Relaxed structures: Im-3m K(110) on Fd-3m Gd2Sn2O7(110)

4 cells of K(110) on 1 of Gd2Sn2O7(110), with [1-10] along [1-10]; the film is strained by −1.7% and −1.7% in the plane and +0.7% along its normal. The learned potential PET-MAD placed the film on the substrate, for up to three pairs of terminations. DFT then relaxed up to 6 Å on each side of the interface, with the rest of the substrate held and the rest of the film rigid, and the same atoms of each slab alone.

The interface (20 Gd, 16 K, 70 O and 20 Sn atoms), relaxed in r2SCAN+rVV10:
126
Lattice="7.375 0 0 0 10.4299 0 0 0 44.8" pbc="T T F"
O 1.717 2.606 6.95
O 5.655 2.608 6.95
Sn 7.374 3.713 7.208
Gd 3.686 3.908 7.257
O 1.496 5.179 7.372
O 5.879 5.178 7.373
O 3.687 5.889 8.606
Sn 1.758 6.423 8.942
Sn 5.617 6.423 8.942
O 0 7.39 8.91
O 3.686 10.334 8.896
Gd 1.851 1.314 8.978
Gd 5.525 1.315 8.976
O 3.686 2.787 9.024
O 7.374 0.163 9.064
O -0.001 2.985 9.052
O 2.146 7.835 10.36
O 5.227 7.836 10.36
O 1.62 5.188 10.533
O 5.757 5.188 10.533
Sn 3.687 9.184 10.635
Gd 0 9.181 10.679
Sn 0.001 3.899 10.821
Gd 3.689 3.805 10.926
O 1.586 2.621 11.095
O 5.789 2.622 11.097
O 2.111 10.4 11.095
O 5.262 10.401 11.096
O 0 0.397 12.615
Sn 1.844 1.304 12.615
Sn 5.531 1.304 12.615
O 3.688 2.21 12.615
O 0 4.818 12.615
O 3.688 5.215 12.615
Gd 1.844 6.519 12.615
Gd 5.531 6.519 12.615
O 0 7.822 12.615
O 3.688 8.22 12.615
O 2.125 0 14.178
O 5.25 0 14.178
O 1.563 2.608 14.178
O 5.812 2.608 14.178
Sn 0 3.911 14.459
Gd 3.688 3.911 14.459
Gd 0 9.126 14.459
Sn 3.688 9.126 14.459
O 1.563 5.215 14.74
O 5.812 5.215 14.74
O 2.125 7.822 14.74
O 5.25 7.822 14.74
O 0 0 16.303
Gd 1.844 1.304 16.303
Gd 5.531 1.304 16.303
O 3.688 2.608 16.303
O 0 3.005 16.303
O 3.688 5.612 16.303
Sn 1.844 6.519 16.303
Sn 5.531 6.519 16.303
O 0 7.425 16.303
O 3.688 10.033 16.303
O 1.563 5.215 17.865
O 5.812 5.215 17.865
O 2.125 7.822 17.865
O 5.25 7.822 17.865
Sn 0 3.911 18.146
Gd 3.688 3.911 18.146
Gd 0 9.126 18.146
Sn 3.688 9.126 18.146
O 2.125 0 18.427
O 5.25 0 18.427
O 1.563 2.608 18.427
O 5.812 2.608 18.427
O 0.005 0.424 19.966
Sn 1.846 1.301 19.963
Sn 5.535 1.298 19.966
O 3.689 2.201 19.997
O 7.336 4.797 20.006
O 3.703 5.226 19.985
Gd 1.866 6.535 19.957
Gd 5.538 6.542 19.986
O 0.02 7.812 19.983
O 3.705 8.227 20.016
O 1.54 2.612 21.532
O 5.806 2.624 21.528
O 2.157 10.372 21.464
O 5.27 10.399 21.502
Sn 7.343 3.91 21.872
Gd 3.738 3.951 21.855
Gd 0.037 9.091 21.889
Sn 3.723 9.132 21.917
O 1.518 5.194 22.085
O 5.82 5.235 22.223
O 2.208 7.785 22.164
O 5.281 7.828 22.175
Gd 1.898 1.284 23.412
O 0.058 0.089 23.524
Gd 5.534 1.268 23.483
Sn 1.769 6.442 23.624
O 3.742 2.674 23.68
O 3.58 5.498 23.686
O 0.113 7.536 23.722
O 3.686 10.149 23.743
O 7.355 2.989 23.759
Sn 5.518 6.583 23.786
Gd 3.074 3.951 25.452
O 1.618 5.719 25.502
O 1.814 1.967 25.661
K 7.277 9.437 25.742
O 5.919 1.348 25.784
Sn 7.317 2.829 25.837
K 3.66 0.252 26.293
K 6.782 5.867 26.926
K 3.413 6.951 26.918
O 4.065 4.429 27.265
K 5.392 2.515 28.43
K 2.622 4.525 29.467
K 2.029 10.268 30.44
K 5.926 7.761 30.635
K 2.229 2.454 33.969
K 5.917 5.062 33.969
K 2.229 7.669 33.969
K 5.917 10.277 33.969
K 5.918 2.453 37.739
K 2.23 5.061 37.739
K 5.918 7.668 37.739
K 2.23 10.275 37.739

The slab of Fd-3m Gd2Sn2O7(110) alone (20 Gd, 70 O and 20 Sn atoms), relaxed in r2SCAN+rVV10:
110
Lattice="7.375 0 0 0 10.4299 0 0 0 32" pbc="T T F"
O 1.717 2.606 6.665
O 5.655 2.608 6.666
Sn 7.374 3.713 6.924
Gd 3.686 3.908 6.973
O 1.496 5.179 7.088
O 5.879 5.178 7.089
O 3.687 5.889 8.322
O 0 7.39 8.626
O 3.686 10.334 8.612
Gd 1.851 1.314 8.694
Gd 5.525 1.315 8.692
O 3.686 2.787 8.74
Sn 1.758 6.423 8.658
Sn 5.617 6.423 8.658
O 7.374 0.163 8.78
O -0.001 2.985 8.768
O 2.146 7.835 10.076
O 5.227 7.836 10.076
O 1.62 5.188 10.249
O 5.757 5.188 10.249
Gd 0 9.181 10.395
Sn 3.687 9.184 10.351
Sn 0.001 3.899 10.537
Gd 3.689 3.805 10.642
O 1.586 2.621 10.811
O 5.789 2.622 10.813
O 2.111 10.4 10.811
O 5.262 10.401 10.812
O 0 0.397 12.331
Sn 1.844 1.304 12.331
Sn 5.531 1.304 12.331
O 3.688 2.21 12.331
O 0 4.818 12.331
O 3.688 5.215 12.331
Gd 1.844 6.519 12.331
Gd 5.531 6.519 12.331
O 0 7.822 12.331
O 3.688 8.22 12.331
O 2.125 0 13.894
O 5.25 0 13.894
O 1.563 2.608 13.894
O 5.812 2.608 13.894
Sn 0 3.911 14.175
Gd 3.688 3.911 14.175
Gd 0 9.126 14.175
Sn 3.688 9.126 14.175
O 1.563 5.215 14.456
O 5.812 5.215 14.456
O 2.125 7.822 14.456
O 5.25 7.822 14.456
O 0 0 16.018
Gd 1.844 1.304 16.018
Gd 5.531 1.304 16.018
O 3.688 2.608 16.018
O 0 3.005 16.018
O 3.688 5.612 16.018
Sn 1.844 6.519 16.018
Sn 5.531 6.519 16.018
O 0 7.425 16.018
O 3.688 10.033 16.018
O 1.563 5.215 17.581
O 5.812 5.215 17.581
O 2.125 7.822 17.581
O 5.25 7.822 17.581
Sn 0 3.911 17.862
Gd 3.688 3.911 17.862
Gd 0 9.126 17.862
Sn 3.688 9.126 17.862
O 2.125 0 18.143
O 5.25 0 18.143
O 1.563 2.608 18.143
O 5.812 2.608 18.143
O 0 0.401 19.664
Sn 1.829 1.271 19.691
Sn 5.546 1.271 19.69
O 3.688 2.183 19.673
O 0 4.863 19.694
O 3.688 5.258 19.656
Gd 1.865 6.595 19.705
Gd 5.511 6.595 19.705
O 0 7.851 19.75
O 3.688 8.257 19.779
O 1.571 2.62 21.201
O 5.805 2.62 21.201
O 2.101 10.404 21.235
O 5.275 10.404 21.235
Gd 3.688 3.799 21.355
Sn 0 3.921 21.471
Gd 0.001 9.174 21.703
Sn 3.688 9.217 21.727
O 1.636 5.2 21.797
O 5.74 5.201 21.797
O 2.152 7.866 22.005
O 5.224 7.866 22.005
O 0 0.185 23.328
O 3.688 2.858 23.326
O 0.001 3.054 23.266
Gd 1.851 1.365 23.376
Gd 5.525 1.365 23.376
Sn 1.765 6.429 23.383
Sn 5.611 6.429 23.383
O 0 7.38 23.407
O 3.688 10.37 23.443
O 3.688 5.968 23.814
O 1.486 5.202 24.951
O 5.89 5.202 24.951
Sn 0.001 3.745 25.121
Gd 3.688 3.984 25.121
O 1.705 2.635 25.39
O 5.671 2.635 25.391

The strained slab of Im-3m K(110) alone (16 K atoms), relaxed in r2SCAN+rVV10:
16
Lattice="7.375 0 0 0 10.4299 0 0 0 25.6" pbc="T T F"
K 2.58 2.418 7.202
K 6.263 5.043 7.164
K 2.579 7.575 7.206
K 6.277 10.193 7.23
K 5.883 2.392 10.936
K 2.204 10.219 10.933
K 2.214 5 10.966
K 5.896 7.603 10.97
K 2.219 2.392 14.666
K 5.906 4.999 14.666
K 2.219 7.607 14.666
K 5.906 10.214 14.666
K 5.908 2.391 18.436
K 2.22 4.998 18.436
K 5.908 7.606 18.436
K 2.22 10.213 18.436
